Relaxed structures from a DFT study of cyclo[CCCCHCH(O)CH] adsorbed on Mo(110)

They can include metastable forms and reference structures, such as a clean host or a free molecule. Learned potentials proposed many of the starting structures, and made any amorphous part.

A slab (C6H3Mo64O), relaxed in rev-vdW-DF2 with the first 32 atoms held:
74
Lattice="10.9074 0 0 -3.6358 10.2836 0 0 0 22.5" pbc="T T F"
Mo 0 0 6
Mo 2.727 0 6
Mo 5.454 0 6
Mo 8.181 0 6
Mo -0.909 2.571 6
Mo 1.818 2.571 6
Mo 4.545 2.571 6
Mo 7.272 2.571 6
Mo -1.818 5.142 6
Mo 0.909 5.142 6
Mo 3.636 5.142 6
Mo 6.363 5.142 6
Mo -2.727 7.713 6
Mo 0 7.713 6
Mo 2.727 7.713 6
Mo 5.454 7.713 6
Mo 0.909 1.285 8.226
Mo 3.636 1.285 8.226
Mo 6.363 1.285 8.226
Mo 9.089 1.285 8.226
Mo 0 3.856 8.226
Mo 2.727 3.856 8.226
Mo 5.454 3.856 8.226
Mo 8.181 3.856 8.226
Mo -0.909 6.427 8.226
Mo 1.818 6.427 8.226
Mo 4.545 6.427 8.226
Mo 7.272 6.427 8.226
Mo -1.818 8.998 8.226
Mo 0.909 8.998 8.226
Mo 3.636 8.998 8.226
Mo 6.363 8.998 8.226
Mo 0.898 5.151 10.448
Mo 6.394 5.173 10.434
Mo 4.552 10.276 10.444
Mo 0.003 -0.001 10.465
Mo 4.531 2.548 10.453
Mo 1.81 2.571 10.487
Mo 7.264 2.566 10.475
Mo 9.988 2.581 10.47
Mo -1.814 5.15 10.452
Mo 3.618 5.147 10.451
Mo -2.699 7.724 10.465
Mo 0.004 7.717 10.468
Mo 2.737 7.701 10.456
Mo 5.467 7.703 10.483
Mo -0.912 10.281 10.477
Mo 1.812 10.268 10.451
Mo 5.332 3.908 12.51
Mo 9.166 1.243 12.602
Mo 0.944 1.283 12.625
Mo -0.07 3.867 12.607
Mo 2.585 3.854 12.65
Mo -0.937 6.415 12.614
Mo 1.841 6.412 12.593
Mo -1.79 9.035 12.607
Mo 0.921 9.013 12.586
Mo 3.649 9.002 12.625
Mo 6.361 9.035 12.583
Mo 6.498 1.176 12.679
Mo 3.686 1.359 12.719
Mo 7.345 6.359 12.689
Mo 4.558 6.495 12.701
Mo 8.121 3.846 12.756
C 5.255 2.311 14.008
C 6.604 2.841 14.1
C 4.127 3.197 14.222
O 5.999 6.33 14.326
C 4.497 4.537 14.617
C 7.004 4.073 14.761
H 3.688 5.223 14.907
C 5.872 5.045 15.07
H 7.811 4.04 15.508
H 5.877 5.337 16.135

A slab (C6H3Mo64O), relaxed in rev-vdW-DF2 with the first 32 atoms held:
74
Lattice="10.9074 0 0 -3.6358 10.2836 0 0 0 22.5" pbc="T T F"
Mo 0 0 6
Mo 2.727 0 6
Mo 5.454 0 6
Mo 8.181 0 6
Mo -0.909 2.571 6
Mo 1.818 2.571 6
Mo 4.545 2.571 6
Mo 7.272 2.571 6
Mo -1.818 5.142 6
Mo 0.909 5.142 6
Mo 3.636 5.142 6
Mo 6.363 5.142 6
Mo -2.727 7.713 6
Mo 0 7.713 6
Mo 2.727 7.713 6
Mo 5.454 7.713 6
Mo 0.909 1.285 8.226
Mo 3.636 1.285 8.226
Mo 6.363 1.285 8.226
Mo 9.089 1.285 8.226
Mo 0 3.856 8.226
Mo 2.727 3.856 8.226
Mo 5.454 3.856 8.226
Mo 8.181 3.856 8.226
Mo -0.909 6.427 8.226
Mo 1.818 6.427 8.226
Mo 4.545 6.427 8.226
Mo 7.272 6.427 8.226
Mo -1.818 8.998 8.226
Mo 0.909 8.998 8.226
Mo 3.636 8.998 8.226
Mo 6.363 8.998 8.226
Mo 4.557 2.592 10.42
Mo 0.897 5.137 10.439
Mo 3.632 5.148 10.449
Mo 6.39 5.134 10.429
Mo 8.169 7.719 10.446
Mo 5.46 0.011 10.491
Mo 8.172 0.015 10.451
Mo 10.895 0.011 10.452
Mo 1.801 2.577 10.45
Mo 7.282 2.568 10.475
Mo 9.995 2.569 10.472
Mo -1.813 5.139 10.476
Mo -0.005 7.708 10.495
Mo 2.708 7.723 10.495
Mo 5.449 7.722 10.457
Mo -0.885 10.272 10.491
Mo 6.295 1.185 12.644
Mo 9.037 1.248 12.605
Mo 0.857 1.324 12.625
Mo 3.567 1.447 12.624
Mo 8.155 3.836 12.599
Mo 0.018 3.884 12.605
Mo 2.714 3.867 12.592
Mo 5.445 3.858 12.577
Mo 4.69 6.329 12.609
Mo -0.853 6.425 12.59
Mo 7.275 6.438 12.591
Mo 6.351 9.006 12.601
Mo 1.883 6.387 12.663
Mo 3.671 8.938 12.666
Mo -1.969 9.037 12.663
Mo 0.857 8.908 12.962
O 3.381 7.24 13.808
C -0.439 10.277 14.121
C 4.594 0.436 14.241
C -0.857 8.955 14.444
C 1.85 9.819 14.924
C 0.083 8.074 15.057
H 2.872 10.114 15.188
H -0.202 7.053 15.335
C 1.402 8.524 15.317
H 2.13 7.839 15.75

A slab (C6H3Mo64O), relaxed in rev-vdW-DF2 with the first 32 atoms held:
74
Lattice="10.9074 0 0 -3.6358 10.2836 0 0 0 22.5" pbc="T T F"
Mo 0 0 6
Mo 2.727 0 6
Mo 5.454 0 6
Mo 8.181 0 6
Mo -0.909 2.571 6
Mo 1.818 2.571 6
Mo 4.545 2.571 6
Mo 7.272 2.571 6
Mo -1.818 5.142 6
Mo 0.909 5.142 6
Mo 3.636 5.142 6
Mo 6.363 5.142 6
Mo -2.727 7.713 6
Mo 0 7.713 6
Mo 2.727 7.713 6
Mo 5.454 7.713 6
Mo 0.909 1.285 8.226
Mo 3.636 1.285 8.226
Mo 6.363 1.285 8.226
Mo 9.089 1.285 8.226
Mo 0 3.856 8.226
Mo 2.727 3.856 8.226
Mo 5.454 3.856 8.226
Mo 8.181 3.856 8.226
Mo -0.909 6.427 8.226
Mo 1.818 6.427 8.226
Mo 4.545 6.427 8.226
Mo 7.272 6.427 8.226
Mo -1.818 8.998 8.226
Mo 0.909 8.998 8.226
Mo 3.636 8.998 8.226
Mo 6.363 8.998 8.226
Mo 5.442 0.006 10.446
Mo 6.346 5.149 10.449
Mo -1.808 5.162 10.421
Mo 0.027 7.704 10.429
Mo 5.442 7.708 10.439
Mo 8.177 7.72 10.449
Mo 2.723 0.009 10.456
Mo 10.89 0.011 10.494
Mo -0.903 2.582 10.491
Mo 1.81 2.585 10.45
Mo 4.532 2.582 10.452
Mo 7.296 2.559 10.49
Mo 0.919 5.138 10.476
Mo 3.633 5.141 10.472
Mo 2.732 7.71 10.477
Mo 4.54 10.28 10.495
Mo 3.625 1.294 12.601
Mo -0.063 3.755 12.641
Mo 2.675 3.819 12.604
Mo 5.405 3.893 12.625
Mo 8.11 4.022 12.625
Mo -0.917 6.43 12.577
Mo 1.794 6.409 12.6
Mo 7.259 6.44 12.592
Mo 4.563 6.455 12.605
Mo -1.673 8.9 12.61
Mo 0.912 9.009 12.59
Mo 3.693 8.999 12.59
Mo 0.945 1.226 12.665
Mo 6.21 1.321 12.666
Mo 6.427 8.961 12.663
Mo 9.045 1.204 12.962
O -2.982 9.813 13.809
C 7.72 2.547 14.114
C 9.105 3.017 14.249
C 7.328 1.216 14.439
C 10.012 2.137 14.936
C 8.284 0.355 15.057
H 0.118 2.455 15.207
C 9.591 0.832 15.322
H 4.383 9.613 15.338
H 10.331 0.161 15.757

A slab (C6H3Mo64O), relaxed in rev-vdW-DF2 with the first 32 atoms held:
74
Lattice="10.9074 0 0 -3.6358 10.2836 0 0 0 22.5" pbc="T T F"
Mo 0 0 6
Mo 2.727 0 6
Mo 5.454 0 6
Mo 8.181 0 6
Mo -0.909 2.571 6
Mo 1.818 2.571 6
Mo 4.545 2.571 6
Mo 7.272 2.571 6
Mo -1.818 5.142 6
Mo 0.909 5.142 6
Mo 3.636 5.142 6
Mo 6.363 5.142 6
Mo -2.727 7.713 6
Mo 0 7.713 6
Mo 2.727 7.713 6
Mo 5.454 7.713 6
Mo 0.909 1.285 8.226
Mo 3.636 1.285 8.226
Mo 6.363 1.285 8.226
Mo 9.089 1.285 8.226
Mo 0 3.856 8.226
Mo 2.727 3.856 8.226
Mo 5.454 3.856 8.226
Mo 8.181 3.856 8.226
Mo -0.909 6.427 8.226
Mo 1.818 6.427 8.226
Mo 4.545 6.427 8.226
Mo 7.272 6.427 8.226
Mo -1.818 8.998 8.226
Mo 0.909 8.998 8.226
Mo 3.636 8.998 8.226
Mo 6.363 8.998 8.226
Mo -0.861 2.604 10.425
Mo 1.835 2.599 10.442
Mo 4.511 10.252 10.411
Mo 2.705 0.008 10.486
Mo 5.439 0.008 10.464
Mo 4.553 2.563 10.476
Mo 7.287 2.554 10.498
Mo 3.641 5.149 10.464
Mo 6.362 5.135 10.462
Mo 9.088 5.143 10.469
Mo 0.916 5.169 10.461
Mo -2.722 7.713 10.463
Mo -0.021 7.724 10.474
Mo 2.7 7.695 10.463
Mo 5.443 7.7 10.466
Mo -3.597 10.26 10.464
Mo 9.163 1.123 12.426
Mo 3.69 1.32 12.617
Mo 2.697 3.882 12.589
Mo 5.396 3.892 12.607
Mo -0.955 6.419 12.586
Mo 1.805 6.417 12.6
Mo 7.272 6.362 12.639
Mo 4.527 6.457 12.607
Mo 6.39 8.838 12.59
Mo 0.869 9.047 12.6
Mo 3.592 9.05 12.617
Mo 1.017 1.369 12.744
Mo -0.06 3.747 12.671
Mo 8.086 3.896 12.718
Mo -1.848 9.02 12.724
Mo 6.357 1.314 12.775
C 8.061 2.071 14.059
C 9.349 2.727 14.052
C 8.001 0.627 14.199
O 0.862 0.051 14.318
C 5.687 10.277 14.395
C -0.292 2.183 14.604
H 5.666 9.191 14.681
C 10.577 0.678 14.961
H 0.223 2.78 15.371
H 10.723 0.505 16.044
